Relaxed structures from a DFT study of F on O's site in amorphous In-Ga-Zn oxide (In:Ga:Zn = 10:1:1)

They can include metastable forms and reference structures, such as a clean host or a free molecule. Learned potentials proposed many of the starting structures, and made any amorphous part.

A periodic cell (FGa6In60O104Zn6, charge +1), relaxed in r2SCAN:
177
Lattice="13.3636 0 0 0 13.3636 0 0 0 13.3636" pbc="T T T"
O 0.451 1.876 0.006
In 4.201 12.644 0.002
In 6.352 10.006 0.137
In 4.249 3.328 0.188
In 10.655 3.64 0.276
O 3.43 8.149 0.254
O 0.914 6.137 0.571
In 8.142 6.423 0.636
O 11.146 1.603 0.869
O 4.299 5.509 0.903
O 1.459 9.953 0.885
O 2.269 13.069 0.861
In 7.608 3.302 1.074
O 12.505 4.193 1.063
O 4.558 10.665 1.228
Zn 8.269 12.596 1.181
O 6.667 8.166 1.255
O 2.54 3.109 1.378
O 9.998 9.74 1.447
In 2.689 6.734 1.585
In 12.998 9.373 1.604
O 7.915 1.173 1.779
O 5.641 2.859 1.813
O 7.369 11.011 1.753
O 4.702 0.051 1.923
In 12.956 2.243 1.961
O 7.108 5.14 1.96
O 10.101 12.714 2.012
O 9.588 3.392 2.218
O 12.251 7.625 2.249
In 2.733 1.197 2.317
In 2.873 10.016 2.375
In 9.905 1.318 2.647
Zn 5.176 4.667 2.606
In 13.04 5.728 2.566
In 8.229 9.154 2.577
O 8.819 7.09 2.675
Zn 5.509 7.883 2.833
O 12.563 10.962 2.849
In 6.153 1.083 2.929
O 3.641 8.128 3.018
In 5.573 11.328 2.965
In 10.531 11.011 3.075
O 0.81 1.142 3.237
O 1.626 6.323 3.334
Zn 10.669 7.48 3.334
O 0.376 3.855 3.436
O 11.559 2.127 3.763
O 5.552 6.176 3.848
O 1.431 9.345 3.818
O 6.442 9.399 3.832
O 3.621 11.342 3.842
O 11.351 5.751 3.897
O 4.013 3.728 4.014
In 7.66 5.898 3.95
O 9.875 9.133 4.083
O 6.677 12.624 4.063
In 10.466 3.955 4.179
O 3.446 1.029 4.335
In 2.18 4.554 4.311
In 0.215 10.754 4.606
O 8.422 4.128 4.673
F 9.242 0.96 4.868
O 6.123 1.702 4.898
In 0.083 2.313 4.901
In 2.535 7.894 4.906
Ga 3.036 12.699 4.925
O 10.325 11.539 5.075
Ga 4.431 2.461 5.297
O 1.261 12.331 5.42
O 3.079 5.969 5.727
In 5.158 5.843 5.931
O 6.987 6.972 5.909
In 6.309 9.018 5.892
In 7.477 2.858 5.993
O 12.416 9.846 5.998
Ga 9.704 12.885 6.045
O 1.304 3.727 6.082
O 11.31 3.724 6.145
In 10.281 9.58 6.123
In 6.238 12.783 6.054
O 4.148 8.785 6.244
O 5.662 3.82 6.327
O 0.924 7.419 6.254
O 4.076 12.515 6.442
O 13.326 1.378 6.78
Ga 12.871 8.307 6.902
O 8.306 9.109 6.863
O 8.161 12.55 6.936
O 3.621 2.249 6.978
O 11.129 7.601 6.996
O 6.068 10.787 7.029
In 11.206 2.009 7.252
O 8.989 5.369 7.329
In 1.594 5.684 7.331
O 10.842 0.006 7.368
In 11.144 5.501 7.374
In 0.661 12.669 7.375
O 8.829 2.315 7.456
In 3.914 10.564 7.52
O 6.179 0.92 7.559
In 1.592 2.512 7.855
In 8.085 7.129 7.898
O 5.074 5.76 8.007
O 1.836 10.849 8.096
In 4.202 0.509 8.196
O 13.091 5.167 8.178
O 10.322 10.405 8.16
In 8.065 10.774 8.18
In 4.668 3.712 8.305
O 2.065 0.428 8.486
O 2.594 4.292 8.73
O 13.04 8.767 8.668
In 7.941 0.761 8.753
In 8.678 3.945 8.939
O 2.387 6.98 8.868
O 6.525 7.962 8.994
In 4.523 7.407 9.07
O 11.672 2.277 9.212
O 13.016 12.525 9.174
O 4.126 12.054 9.251
In 10.99 12.111 9.348
O 10.647 4.886 9.434
In 1.589 8.901 9.391
O 3.794 9.351 9.386
O 6.407 3.465 9.533
In 11.139 8.864 9.496
O 8.965 12.416 9.529
O 4.13 2.034 9.713
O 9.218 8 9.7
O 0.808 2.544 9.905
In 12.588 4.134 9.99
O 8.094 5.603 10.047
O 7.012 10.555 9.954
In 2.079 12.01 10.02
Zn 13.099 0.889 10.153
O 8.828 2.203 10.172
O 6.709 0.232 10.388
In 2.38 5.568 10.556
In 5.017 10.771 10.649
Ga 10.543 2.021 10.691
O 11.718 7.271 10.845
In 7.413 8.524 10.82
O 4.469 6.117 10.903
In 9.89 6.243 10.926
O 1.059 10.363 10.911
In 6.396 5.01 11.015
O 11.057 10.467 10.975
O 11.304 0.364 11.071
In 5.806 1.882 11.055
In 2.53 1.982 11.058
O 1.401 0.198 11.314
O 1.703 7.752 11.345
In 7.864 12.026 11.324
O 0.429 5.143 11.412
O 11.315 3.365 11.685
O 5.493 8.991 11.806
Zn 12.793 10.701 11.863
O 3.337 11.313 11.862
O 2.774 3.886 11.985
O 6.901 6.668 12.245
In 13.26 7.125 12.225
O 8.246 9.849 12.287
O 4.165 1.331 12.431
O 6.101 3.468 12.448
In 2.382 9.512 12.438
O 5.998 11.82 12.42
In 4.959 7.105 12.805
O 9.671 7.207 12.801
In 10.221 9.241 12.788
O 9.017 12.837 12.801
O 12.396 9.032 12.977
Ga 0.877 0.075 13.119
O 8.82 4.462 13.121
O 12.823 12.23 13.116
In 10.995 13.187 13.152
In 1.019 4.011 13.265

A periodic cell (FGa6In60O104Zn6, charge +1), relaxed in HSE06:
177
Lattice="13.3636 0 0 0 13.3636 0 0 0 13.3636" pbc="T T T"
O 0.444 1.883 0.004
In 6.361 10.008 0.139
In 4.261 3.313 0.177
O 3.42 8.136 0.241
In 10.664 3.622 0.28
O 0.916 6.122 0.551
In 8.129 6.413 0.639
O 2.276 13.075 0.827
O 11.149 1.595 0.873
O 4.285 5.509 0.904
O 1.464 9.928 0.91
O 12.511 4.183 1.057
In 7.648 3.297 1.166
O 4.566 10.662 1.233
Zn 8.297 12.591 1.194
O 2.56 3.073 1.343
O 6.682 8.183 1.268
O 9.986 9.738 1.461
In 2.682 6.73 1.575
In 12.997 9.365 1.602
O 7.928 1.163 1.821
O 5.665 2.863 1.802
O 7.367 11.012 1.76
O 4.702 0.076 1.893
In 12.962 2.247 1.956
O 7.117 5.146 1.984
O 10.114 12.706 2.041
In 2.74 1.18 2.296
O 9.611 3.357 2.256
O 12.276 7.621 2.254
In 2.883 10.007 2.385
Zn 5.169 4.669 2.6
In 13.043 5.714 2.556
In 8.227 9.154 2.581
In 9.935 1.299 2.663
O 8.811 7.097 2.682
Zn 5.504 7.888 2.833
In 6.145 1.079 2.927
O 12.562 10.921 2.869
O 3.631 8.118 3.011
In 5.577 11.32 2.96
In 10.538 11 3.088
O 0.818 1.132 3.204
O 1.621 6.312 3.312
Zn 10.673 7.476 3.317
O 0.397 3.842 3.425
O 11.585 2.131 3.775
O 6.443 9.405 3.837
O 3.623 11.363 3.81
O 11.355 5.73 3.852
O 5.562 6.178 3.858
O 1.465 9.364 3.853
O 3.993 3.738 4.013
In 7.657 5.917 3.952
O 9.874 9.134 4.09
O 6.608 12.635 4.084
In 10.479 3.952 4.191
O 3.438 1.021 4.324
In 2.172 4.569 4.319
In 0.216 10.738 4.619
O 8.442 4.181 4.692
F 9.26 0.942 4.858
O 6.128 1.755 4.868
In 0.13 2.28 4.87
In 2.537 7.902 4.913
Ga 3.038 12.69 4.92
O 10.334 11.533 5.086
Ga 4.425 2.463 5.28
O 1.263 12.31 5.429
O 3.068 5.983 5.72
In 5.146 5.85 5.927
O 6.958 6.997 5.926
In 6.293 9.027 5.885
In 7.466 2.902 5.966
O 12.418 9.839 6.005
Ga 9.698 12.879 6.043
O 1.307 3.712 6.069
In 10.285 9.58 6.125
In 6.227 12.74 6.076
O 11.25 3.746 6.175
O 4.136 8.817 6.223
O 5.655 3.839 6.326
O 0.938 7.434 6.276
O 4.062 12.49 6.443
O 13.335 1.377 6.752
Ga 12.87 8.305 6.915
O 8.303 9.121 6.87
O 8.156 12.518 6.92
O 3.631 2.245 6.967
O 11.139 7.593 6.972
O 6.057 10.766 7.044
In 11.239 2.019 7.24
In 1.597 5.698 7.338
O 10.793 0.051 7.373
O 8.764 2.345 7.447
O 8.98 5.415 7.38
In 11.135 5.513 7.395
In 0.687 12.661 7.379
In 3.904 10.554 7.53
O 6.163 0.857 7.565
In 1.603 2.511 7.834
In 8.082 7.172 7.889
O 5.005 5.774 7.986
O 1.842 10.854 8.126
In 4.192 0.498 8.186
O 13.095 5.172 8.165
O 10.319 10.404 8.164
In 8.068 10.779 8.185
In 4.663 3.719 8.288
O 2.068 0.428 8.475
In 7.939 0.776 8.741
O 2.592 4.29 8.71
O 13.033 8.76 8.681
In 8.674 3.96 8.938
O 2.37 6.976 8.901
In 4.515 7.395 9.095
O 6.531 7.893 9.056
O 12.981 12.542 9.128
O 11.689 2.3 9.196
O 4.132 12.048 9.264
In 10.973 12.119 9.336
O 10.668 4.898 9.436
In 1.577 8.9 9.417
O 3.798 9.337 9.379
O 6.38 3.494 9.522
In 11.139 8.884 9.517
O 8.953 12.424 9.518
O 4.123 2.028 9.689
O 9.225 7.997 9.701
O 0.822 2.545 9.879
In 12.602 4.141 9.974
O 7.021 10.55 9.957
In 2.105 12.003 10.034
Zn 13.104 0.891 10.121
O 8.85 2.215 10.132
O 8.129 5.546 10.136
O 6.746 0.276 10.405
In 2.382 5.535 10.54
In 5.024 10.748 10.649
Ga 10.554 2.048 10.667
In 7.424 8.522 10.838
O 4.452 6.112 10.906
In 9.908 6.257 10.917
O 11.714 7.295 10.874
O 1.063 10.384 10.92
In 5.786 1.897 11.032
In 2.535 1.979 11.035
In 6.389 5.01 11.025
O 11.057 10.476 10.969
O 11.297 0.387 11.052
O 1.408 0.201 11.294
In 7.856 12.045 11.317
O 0.441 5.148 11.392
O 1.686 7.79 11.36
O 11.31 3.377 11.683
O 5.508 8.988 11.815
Zn 12.784 10.706 11.868
O 3.352 11.293 11.865
O 2.761 3.869 11.973
In 13.27 7.125 12.218
O 6.872 6.653 12.272
O 8.252 9.832 12.291
O 4.162 1.32 12.401
O 6.057 3.469 12.41
O 6 11.808 12.409
In 2.372 9.522 12.456
In 4.94 7.102 12.793
O 9.647 7.198 12.799
In 10.211 9.223 12.813
O 9.038 12.79 12.803
O 12.38 9.038 12.989
Ga 0.879 0.091 13.1
O 12.817 12.261 13.097
In 10.998 13.211 13.119
O 8.822 4.428 13.198
In 1.027 4.003 13.256
In 4.209 12.646 13.352

A periodic cell (FGa6In60O104Zn6, charge -1), relaxed in r2SCAN:
177
Lattice="13.3636 0 0 0 13.3636 0 0 0 13.3636" pbc="T T T"
O 0.409 1.884 0.019
In 6.291 10.014 0.113
In 4.261 3.319 0.157
O 3.428 8.153 0.234
In 10.642 3.656 0.287
O 0.916 6.135 0.559
In 8.149 6.423 0.577
O 11.105 1.615 0.905
O 4.282 5.518 0.875
O 1.438 9.917 0.912
O 2.253 13.085 0.865
In 7.589 3.318 1.024
O 12.499 4.209 1.066
O 6.642 8.181 1.222
O 4.534 10.676 1.224
Zn 8.287 12.596 1.204
O 2.541 3.111 1.342
O 10.075 9.822 1.459
In 2.679 6.759 1.573
In 12.931 9.45 1.638
O 7.89 1.185 1.682
O 7.358 11.005 1.704
O 5.633 2.881 1.786
O 4.693 0.076 1.881
O 7.085 5.166 1.903
In 12.929 2.259 1.978
O 10.068 12.732 2.127
O 9.545 3.44 2.19
O 12.26 7.642 2.226
In 2.717 1.215 2.322
In 2.843 10.058 2.412
In 8.239 9.18 2.484
Zn 5.167 4.691 2.574
In 13.034 5.745 2.571
O 8.834 7.108 2.563
In 9.828 1.36 2.69
Zn 5.487 7.927 2.805
In 6.156 1.086 2.891
O 12.558 11.003 2.935
O 3.621 8.152 2.999
In 5.603 11.321 2.955
In 10.528 11.059 3.237
O 0.808 1.209 3.261
O 1.629 6.344 3.325
Zn 10.664 7.493 3.272
O 0.373 3.899 3.445
O 11.548 2.179 3.725
O 5.548 6.213 3.812
O 6.467 9.393 3.808
O 3.702 11.332 3.843
O 11.322 5.764 3.88
In 7.65 5.972 3.872
O 1.456 9.418 3.907
O 4.022 3.76 3.991
O 9.767 9.111 4.025
O 6.703 12.645 4.016
In 10.409 3.967 4.181
O 3.509 1.048 4.288
In 2.184 4.568 4.307
F 8.981 1.599 4.648
O 8.418 4.302 4.71
In 0.2 10.798 4.741
O 6.13 1.725 4.839
In 0 2.384 4.926
In 2.529 7.896 4.907
Ga 3.133 12.717 4.905
Ga 4.467 2.479 5.264
O 10.292 11.446 5.274
O 1.401 12.357 5.367
O 3.111 5.965 5.711
O 12.292 9.449 5.652
In 7.559 2.821 5.895
In 5.191 5.823 5.897
O 6.996 7.001 5.893
In 6.293 9.011 5.873
In 6.391 12.825 6.047
O 1.304 3.745 6.08
O 11.3 3.674 6.134
In 10.188 9.367 6.063
O 0.91 7.307 6.216
O 4.13 8.767 6.23
O 5.717 3.815 6.288
O 4.197 12.53 6.402
Ga 11.32 11.956 6.692
O 13.228 1.434 6.78
Ga 12.837 8.176 6.839
O 3.617 2.273 6.929
O 8.316 9.088 6.964
O 6.059 10.739 6.999
O 11.075 7.527 7.107
O 8.158 12.579 7.072
In 11.087 1.94 7.264
In 1.617 5.641 7.325
In 0.52 12.623 7.3
O 8.973 5.345 7.357
In 11.122 5.417 7.392
O 6.186 1.021 7.538
O 8.856 2.355 7.457
In 3.917 10.583 7.479
In 1.577 2.477 7.815
O 10.752 13.357 7.769
In 8.081 7.098 7.924
O 5.082 5.746 7.977
O 10.624 10.541 7.981
In 4.212 0.504 8.121
O 1.845 10.795 8.063
In 4.7 3.685 8.249
O 13.092 5.165 8.18
In 8.05 10.838 8.155
O 2.029 0.398 8.351
O 13.077 8.772 8.559
In 8.046 0.654 8.653
O 2.616 4.271 8.721
O 2.389 6.969 8.849
In 8.638 3.919 8.954
In 4.52 7.395 9.035
O 6.528 7.901 9.027
O 11.686 2.297 9.221
O 4.073 12.078 9.236
In 1.611 8.908 9.347
In 11.198 8.881 9.42
O 3.815 9.341 9.351
O 13.121 12.504 9.362
O 6.416 3.5 9.528
O 10.643 4.868 9.456
In 11.045 12.175 9.641
O 9.007 12.263 9.641
O 4.159 2.016 9.663
O 9.255 8.07 9.68
O 0.843 2.555 9.89
O 6.965 10.541 9.934
In 1.987 12.036 9.946
In 12.602 4.136 9.985
O 8.114 5.628 10.041
Zn 13.125 0.936 10.137
O 8.84 2.159 10.158
O 6.771 0.225 10.333
In 2.384 5.564 10.539
In 4.975 10.781 10.615
Ga 10.552 2.062 10.7
O 11.765 7.295 10.8
In 7.409 8.558 10.803
O 4.468 6.117 10.887
In 9.921 6.29 10.885
O 1.068 10.337 10.899
In 5.86 1.873 10.988
In 2.581 1.996 11.021
In 6.398 5.037 10.995
O 11.099 10.419 10.982
O 11.324 0.425 11.164
O 1.464 0.233 11.328
O 1.715 7.747 11.327
In 7.835 12.011 11.345
O 0.436 5.143 11.41
O 11.329 3.39 11.706
O 5.467 8.998 11.787
Zn 12.835 10.681 11.893
O 3.32 11.317 11.863
O 2.779 3.888 11.97
O 6.897 6.691 12.22
In 13.275 7.138 12.221
O 8.23 9.84 12.298
O 4.207 1.343 12.392
O 6.116 3.469 12.41
In 2.377 9.521 12.444
O 5.974 11.833 12.401
In 4.951 7.11 12.784
O 9.694 7.232 12.769
In 10.223 9.275 12.796
O 9.069 12.729 12.829
O 12.401 9.035 12.995
Ga 0.881 0.103 13.103
O 8.817 4.477 13.076
O 12.838 12.233 13.12
In 11.007 13.194 13.23
In 1.018 4.007 13.262
In 4.18 12.659 13.347

A periodic cell (FGa6In60O104Zn6, charge -1), relaxed in HSE06:
177
Lattice="13.3636 0 0 0 13.3636 0 0 0 13.3636" pbc="T T T"
O 0.406 1.893 0.011
In 4.274 3.299 0.141
In 6.306 10.018 0.118
O 3.415 8.142 0.225
In 10.652 3.636 0.295
O 0.92 6.12 0.538
In 8.136 6.411 0.583
O 2.259 13.098 0.833
O 11.11 1.602 0.912
O 4.274 5.519 0.876
O 1.451 9.913 0.926
In 7.622 3.307 1.099
O 12.507 4.195 1.058
O 6.662 8.198 1.238
O 4.556 10.67 1.235
Zn 8.319 12.587 1.222
O 2.562 3.08 1.306
O 10.05 9.812 1.472
In 2.677 6.748 1.562
In 12.957 9.427 1.646
O 7.899 1.176 1.727
O 7.36 11.005 1.721
O 4.686 0.107 1.847
O 5.651 2.882 1.77
O 7.096 5.162 1.925
In 12.937 2.258 1.969
O 9.569 3.408 2.219
O 12.282 7.631 2.227
O 10.07 12.724 2.177
In 2.728 1.204 2.301
In 2.863 10.041 2.41
In 8.24 9.174 2.496
Zn 5.162 4.689 2.567
In 13.04 5.728 2.559
O 8.825 7.107 2.573
In 9.854 1.342 2.712
Zn 5.489 7.923 2.808
In 6.142 1.077 2.886
O 12.558 10.958 2.945
O 3.619 8.137 2.992
In 5.613 11.3 2.963
O 0.823 1.209 3.231
In 10.539 11.04 3.247
O 1.626 6.333 3.302
Zn 10.669 7.479 3.254
O 0.398 3.891 3.435
O 11.578 2.184 3.73
O 11.33 5.737 3.833
O 5.569 6.209 3.825
O 6.47 9.394 3.82
O 3.702 11.345 3.807
In 7.653 5.97 3.87
O 1.476 9.418 3.906
O 4.007 3.772 3.993
O 9.779 9.102 4.035
O 6.627 12.655 4.05
In 10.425 3.959 4.191
O 3.517 1.038 4.274
In 2.182 4.586 4.314
F 9.019 1.624 4.663
O 8.445 4.34 4.732
In 0.218 10.786 4.734
O 6.143 1.789 4.798
In 0.043 2.361 4.894
In 2.53 7.905 4.907
Ga 3.137 12.708 4.894
Ga 4.469 2.483 5.248
O 10.305 11.432 5.28
O 1.408 12.34 5.355
O 3.107 5.984 5.7
O 12.316 9.487 5.698
In 7.561 2.851 5.872
In 5.184 5.825 5.898
O 6.963 7.029 5.923
In 6.269 9.02 5.871
O 1.307 3.749 6.069
In 10.203 9.375 6.068
In 6.371 12.782 6.078
O 11.242 3.697 6.162
O 0.926 7.331 6.236
O 4.112 8.805 6.2
O 5.72 3.828 6.294
O 4.177 12.498 6.404
Ga 11.318 11.968 6.697
O 13.222 1.462 6.752
O 3.621 2.274 6.914
Ga 12.841 8.183 6.855
O 8.327 9.107 6.974
O 6.047 10.719 7.018
O 11.085 7.517 7.051
O 8.139 12.564 7.089
In 11.08 1.954 7.258
In 1.618 5.657 7.327
In 0.489 12.639 7.271
O 8.962 5.387 7.409
In 11.113 5.431 7.407
O 6.153 0.968 7.535
O 8.813 2.373 7.45
In 3.897 10.57 7.49
O 10.731 0.017 7.761
In 1.578 2.483 7.793
In 8.082 7.144 7.914
O 5.015 5.756 7.96
O 10.632 10.547 7.996
In 4.182 0.491 8.105
O 1.841 10.768 8.083
In 4.691 3.688 8.233
O 13.094 5.174 8.167
In 8.047 10.839 8.171
O 2.008 0.396 8.309
In 8.036 0.659 8.639
O 13.065 8.733 8.591
O 2.611 4.27 8.7
O 2.378 6.964 8.879
In 8.625 3.933 8.953
In 4.517 7.38 9.064
O 6.539 7.824 9.094
O 11.696 2.32 9.204
O 4.049 12.075 9.248
O 3.829 9.324 9.347
O 13.107 12.516 9.35
In 1.602 8.907 9.367
O 6.388 3.524 9.516
O 10.664 4.885 9.458
In 11.199 8.909 9.454
O 4.145 2.006 9.636
In 11.035 12.186 9.628
O 9.001 12.258 9.644
O 9.264 8.067 9.68
O 0.854 2.558 9.864
O 6.961 10.536 9.94
In 1.96 12.036 9.917
In 12.613 4.146 9.967
Zn 13.123 0.948 10.107
O 8.854 2.17 10.117
O 8.145 5.568 10.133
O 6.802 0.258 10.345
In 2.385 5.531 10.519
In 4.97 10.77 10.616
Ga 10.556 2.091 10.673
O 11.753 7.322 10.842
In 7.416 8.563 10.822
O 4.451 6.11 10.893
In 9.933 6.302 10.879
O 1.074 10.36 10.906
In 5.839 1.882 10.96
In 2.584 1.991 11
In 6.39 5.034 11.008
O 11.099 10.434 10.988
O 11.307 0.447 11.135
O 1.472 0.237 11.305
O 1.701 7.785 11.338
In 7.833 12.027 11.345
O 0.447 5.148 11.388
O 11.319 3.399 11.706
O 5.484 8.998 11.801
Zn 12.832 10.687 11.904
O 3.344 11.294 11.882
O 2.769 3.871 11.956
In 13.288 7.14 12.214
O 6.866 6.671 12.253
O 8.241 9.833 12.298
O 4.206 1.334 12.361
O 6.082 3.461 12.374
O 5.984 11.826 12.396
In 2.371 9.533 12.454
In 4.931 7.111 12.772
O 9.664 7.228 12.768
In 10.22 9.257 12.821
O 9.085 12.706 12.837
O 12.395 9.043 13.014
Ga 0.887 0.119 13.081
O 8.818 4.444 13.147
O 12.83 12.27 13.098
In 11.01 13.225 13.183
In 1.028 3.999 13.252
In 4.187 12.659 13.334

A periodic cell (Ga6In60O105Zn6), relaxed in r2SCAN:
177
Lattice="13.3636 0 0 0 13.3636 0 0 0 13.3636" pbc="T T T"
In 4.346 3.411 0.134
O 8.767 4.252 0.072
O 3.329 8.181 0.223
In 6.479 9.981 0.222
In 10.656 3.475 0.282
O 0.941 6.088 0.532
In 8.05 6.275 0.548
O 1.379 9.977 0.776
O 2.314 12.982 0.753
O 11.234 1.506 0.918
O 4.38 5.597 0.945
O 12.513 4.14 0.969
O 4.61 10.639 1.182
Zn 8.241 12.705 1.185
O 2.684 3.113 1.329
O 6.998 8.204 1.494
In 2.692 6.736 1.583
In 7.872 3.324 1.708
In 13.007 9.406 1.711
O 4.808 0.118 1.759
O 7.362 11.108 1.811
O 10.159 12.589 1.761
In 13.023 2.208 1.925
O 5.784 3.033 1.868
O 10.075 9.567 1.948
O 8.022 1.135 2.117
In 2.842 1.159 2.128
O 12.256 7.581 2.146
In 2.87 10.034 2.194
O 7.445 5.353 2.275
O 9.836 3.179 2.412
In 13.073 5.656 2.453
Zn 5.276 4.801 2.656
Zn 5.532 7.971 2.818
O 12.583 11.141 2.771
In 10.123 1.038 2.865
In 5.487 11.419 2.918
In 6.083 1.17 3.03
O 3.627 8.187 2.975
In 8.212 9.412 2.98
O 0.948 1.007 3.062
O 0.489 3.753 3.282
O 1.598 6.337 3.296
In 10.603 11.253 3.274
O 1.335 9.491 3.623
Zn 11.058 7.54 3.682
O 3.446 11.528 3.656
O 11.754 2.062 3.839
O 11.523 5.669 3.882
O 5.601 6.319 3.865
O 6.261 9.515 3.916
O 3.793 1.193 4.138
O 9.066 7.733 4.134
O 6.463 12.72 4.088
In 10.616 3.907 4.229
O 4.138 4.003 4.183
In 2.152 4.526 4.281
In 7.743 6.133 4.261
In 0.579 11.302 4.281
O 9.2 10.497 4.638
O 10.387 12.966 4.558
O 8.546 4.27 4.655
In 0.296 2.006 4.827
In 2.442 8.014 4.81
Ga 3.218 12.936 4.838
O 6.379 1.963 4.929
O 11.654 8.71 5.16
Ga 4.637 2.593 5.328
O 1.43 12.892 5.283
O 2.856 6.047 5.681
In 4.949 5.819 5.835
O 1.28 3.552 5.946
In 6.149 8.996 5.939
In 9.782 8.955 6.011
O 6.795 6.923 6.095
O 13.063 10.916 6.114
In 6.288 12.804 6.084
In 7.627 3.263 6.191
O 11.127 3.687 6.244
O 4.039 8.86 6.196
Ga 9.905 12.19 6.174
O 0.964 7.856 6.275
O 5.675 3.919 6.419
Ga 12.951 9.067 6.431
O 4.114 12.535 6.378
O 13.238 1.333 6.775
O 3.643 2.27 6.906
O 8.209 12.56 6.867
O 7.962 8.944 7.142
O 6.029 10.815 7.063
In 11.145 1.847 7.19
In 0.537 12.563 7.23
In 1.462 5.88 7.286
In 11.015 5.424 7.398
O 10.124 10.637 7.401
O 10.905 13.189 7.405
O 8.889 2.191 7.456
O 8.578 5.015 7.458
O 10.274 7.376 7.465
In 3.885 10.608 7.516
O 6.14 0.875 7.586
In 1.55 2.48 7.786
O 4.704 5.822 7.898
In 8.047 6.968 7.997
O 13.029 5.202 8.084
O 1.84 10.766 8.083
In 7.984 10.8 8.141
In 4.158 0.516 8.161
O 2.03 0.385 8.342
In 4.548 3.759 8.286
O 12.788 8.883 8.284
O 2.435 4.343 8.646
In 7.958 0.657 8.651
O 2.223 7.074 8.861
In 8.681 3.771 9.143
In 4.419 7.418 9.07
O 11.627 2.208 9.173
In 1.325 8.933 9.205
In 11.037 12.035 9.216
O 4.092 12.059 9.242
O 13.103 12.478 9.165
In 11.043 8.601 9.329
O 6.379 3.572 9.401
O 10.647 4.841 9.391
O 3.909 9.359 9.35
O 6.523 7.199 9.482
O 8.955 12.289 9.487
O 4.088 2.082 9.654
O 0.792 2.511 9.865
In 12.57 4.057 9.911
O 9.143 7.851 9.886
In 1.998 12.008 9.921
O 7.032 10.415 9.989
Zn 13.102 0.844 10.076
O 8.802 1.977 10.203
O 6.655 0.238 10.319
In 2.235 5.571 10.497
O 11.135 10.374 10.494
In 5.011 10.741 10.643
Ga 10.541 1.898 10.68
O 8.326 5.104 10.662
In 6.302 5.226 10.782
O 11.758 7.214 10.812
O 0.969 10.322 10.803
In 5.836 1.976 10.943
O 4.274 6.176 10.884
In 7.43 8.485 10.949
O 11.316 0.268 11.049
In 9.997 6.147 11.026
In 2.538 1.981 11.057
O 1.432 0.189 11.259
O 1.566 7.742 11.308
In 7.835 12.096 11.278
O 0.326 5.104 11.385
O 11.223 3.312 11.65
Zn 12.63 10.623 11.724
O 3.305 11.27 11.805
O 2.729 3.906 11.941
O 5.532 9.008 11.913
O 5.888 3.66 12.171
O 6.802 6.683 12.318
In 13.206 7.105 12.281
In 2.272 9.504 12.324
O 4.208 1.334 12.368
O 6.036 11.752 12.389
O 8.369 9.725 12.457
In 4.822 7.126 12.721
O 8.939 12.936 12.762
O 9.779 6.978 13.014
O 12.241 9.079 13.027
O 12.819 12.163 12.985
Ga 0.882 13.355 13.043
In 10.977 13.123 13.141
In 1.02 3.968 13.202
In 4.247 12.649 13.231
O 0.551 1.823 13.347
In 10.143 9.003 13.3
